Relaxed crystal structures

SiICl2 (C2/m), relaxed in r2SCAN+D4:
{"group": "C2/m", "cell": {"a": 6.879, "b": 11.231, "c": 7.756, "beta": 108.22}, "sites": [["Si", "4i", 0.0491, 0, 0.1584], ["I", "4i", 0.2557, 0, 0.7479], ["Cl", "8j", 0.2215, 0.1483, 0.2522]]}

SiClF3 (Cmc21), relaxed in r2SCAN+D4:
{"group": "Cmc2_1", "cell": {"a": 8.775, "b": 8.156, "c": 5.584}, "sites": [["Si", "4a", 0, -0.2152, 0], ["F", "4a", 0, -0.0297, 0.0727], ["Cl", "4a", 0, -0.3555, 0.2932], ["F", "8b", 0.1448, -0.2507, -0.155]]}

SiIF5 (Cm), relaxed in r2SCAN+D4:
{"group": "Cm", "cell": {"a": 7.013, "b": 7.177, "c": 8.566, "beta": 141.7}, "sites": [["Si", "2a", 0, 0, 0], ["F", "2a", -0.115, 0, -0.2477], ["F", "2a", 0.3582, 0, 0.2246], ["F", "4b", -0.1238, 0.177, 0.0057], ["F", "2a", 0.2921, 0, 0.4932], ["I", "2a", 0.0651, 0, 0.5419]]}

SiIF5 (Cm), relaxed in r2SCAN+rVV10:
{"group": "Cm", "cell": {"a": 6.98, "b": 6.974, "c": 8.596, "beta": 142.3}, "sites": [["Si", "2a", 0, 0, 0], ["F", "2a", -0.1122, 0, -0.2459], ["F", "2a", 0.3653, 0, 0.2313], ["F", "4b", -0.1273, 0.1819, 0.0033], ["F", "2a", 0.2968, 0, 0.4944], ["I", "2a", 0.0522, 0, 0.527]]}

SiI3F5 (Cm), relaxed in r2SCAN+D4:
{"group": "Cm", "cell": {"a": 12.691, "b": 8.124, "c": 4.534, "beta": 97.67}, "sites": [["Si", "2a", 0, 0, 0], ["F", "2a", -0.1172, 0, 0.0766], ["F", "2a", -0.0116, 0, -0.3477], ["F", "4b", 0.0543, 0.1599, 0.1356], ["F", "2a", 0.1957, 0, -0.1664], ["I", "2a", 0.3254, 0, 0.1464], ["I", "2a", 0.5075, 0, 0.6413], ["I", "2a", 0.6931, 0, 0.4037]]}

SiIF5 (Cm), relaxed in r2SCAN+D4:
{"group": "Cm", "cell": {"a": 6.488, "b": 7.861, "c": 7.206, "beta": 134.4}, "sites": [["Si", "2a", 0, 0, 0], ["F", "2a", -0.1591, 0, -0.3142], ["F", "2a", 0.3118, 0, 0.1107], ["F", "4b", -0.1536, 0.1698, -0.0361], ["F", "2a", 0.1909, 0, 0.3441], ["I", "2a", 0.0203, 0, 0.5063]]}

SiI2ClF5 (Cm), relaxed in r2SCAN+D4:
{"group": "Cm", "cell": {"a": 12.394, "b": 7.967, "c": 4.477, "beta": 97.84}, "sites": [["Si", "2a", 0, 0, 0], ["F", "2a", -0.1204, 0, 0.0755], ["F", "2a", -0.0105, 0, -0.3519], ["F", "4b", 0.056, 0.163, 0.1344], ["F", "2a", 0.2073, 0, -0.1576], ["I", "2a", 0.343, 0, 0.1313], ["Cl", "2a", 0.5265, 0, 0.5766], ["I", "2a", 0.6948, 0, 0.3819]]}

SiIF7 (P-1), relaxed in r2SCAN+D4:
{"group": "P-1", "cell": {"a": 13.966, "b": 5.358, "c": 4.874, "alpha": 122.39, "beta": 75.27, "gamma": 93.56}, "sites": [["Si", "2i", -0.3706, 0.2768, 0.1487], ["I", "2i", -0.1171, -0.1114, 0.3256], ["F", "2i", 0.0329, -0.1625, 0.1598], ["F", "2i", -0.2575, -0.1355, 0.3352], ["F", "2i", -0.1019, -0.3399, -0.1421], ["F", "2i", -0.4036, 0.3233, -0.1035], ["F", "2i", -0.2537, 0.2146, 0.0329], ["F", "2i", -0.4176, 0.0096, 0.1571], ["F", "2i", -0.4009, -0.4369, -0.4913]]}

SiI2ClF5 (P1), relaxed in r2SCAN+D4:
{"group": "P1", "cell": {"a": 4.442, "b": 4.717, "c": 10.524, "alpha": 103.86, "beta": 82.72, "gamma": 101.61}, "sites": [["Si", "1a", 0, 0, 0], ["F", "1a", -0.2191, -0.8018, -0.2003], ["I", "1a", -0.3996, -0.7136, -0.3441], ["Cl", "1a", -0.7001, -0.598, -0.5413], ["I", "1a", -0.3416, -0.3871, -0.6955], ["F", "1a", 0.1177, -0.2023, -0.128], ["F", "1a", 0.0697, -0.0962, 0.1254], ["F", "1a", 0.1576, 0.3303, 0.0105], ["F", "1a", -0.3589, -0.0354, 0.0104]]}

SiI2ClF5 (P1), relaxed in r2SCAN+D4:
{"group": "P1", "cell": {"a": 5.48, "b": 6.857, "c": 11.228, "alpha": 81.16, "beta": 79.16, "gamma": 85.32}, "sites": [["Si", "1a", 0, 0, 0], ["Si", "1a", 0.554, 0.5249, 0.0162], ["F", "1a", 0.1217, -0.1095, -0.1093], ["F", "1a", 0.4491, 0.4698, -0.0924], ["F", "1a", -0.0759, -0.1582, 0.1166], ["F", "1a", 0.4672, 0.3748, 0.1349], ["F", "1a", 0.1824, 0.1363, 0.0341], ["F", "1a", 0.8439, 0.5201, -0.0088], ["F", "1a", -0.2468, 0.1185, -0.0227], ["F", "1a", 0.4469, 0.7326, 0.0489], ["F", "1a", 0.1129, 0.2806, -0.2088], ["F", "1a", 0.675, 0.8266, -0.1852], ["I", "1a", 0.1445, 0.5122, -0.3359], ["I", "1a", 0.6723, 0.0291, -0.3289], ["Cl", "1a", 0.1651, 0.8564, -0.5102], ["Cl", "1a", 0.6437, 0.3328, -0.5263], ["I", "1a", 0.5154, 0.8456, -0.6718], ["I", "1a", 1.003, 0.337, -0.6833]]}

SiIF5 (P1), relaxed in r2SCAN+D4:
{"group": "P1", "cell": {"a": 5.452, "b": 6.941, "c": 7.837, "alpha": 103.8, "beta": 72.99, "gamma": 84.58}, "sites": [["Si", "1a", 0, 0, 0], ["Si", "1a", 0.5485, 0.5376, 0.0315], ["F", "1a", 0.1646, -0.1788, -0.1691], ["F", "1a", 0.4744, 0.4174, -0.1343], ["F", "1a", -0.1092, -0.0843, 0.172], ["F", "1a", 0.433, 0.4596, 0.2058], ["F", "1a", 0.1649, 0.1609, 0.0539], ["F", "1a", 0.8496, 0.5149, -0.0133], ["F", "1a", -0.2425, 0.1004, -0.035], ["F", "1a", 0.4274, 0.7665, 0.0889], ["F", "1a", 0.1752, 0.1523, -0.3123], ["F", "1a", 0.7309, 0.7111, -0.2813], ["I", "1a", 0.265, 0.2766, -0.512], ["I", "1a", 0.7954, 0.8015, -0.5023]]}

SiH3I (Cmc21), relaxed in r2SCAN+D4:
{"group": "Cmc2_1", "cell": {"a": 7.54, "b": 6.128, "c": 8.772}, "sites": [["I", "4a", 0, 0.3597, 0], ["Si", "4a", 0, 0.0664, 0.1939], ["H", "4a", 0, -0.1425, 0.1104], ["H", "8b", 0.1622, 0.0977, 0.2855]]}
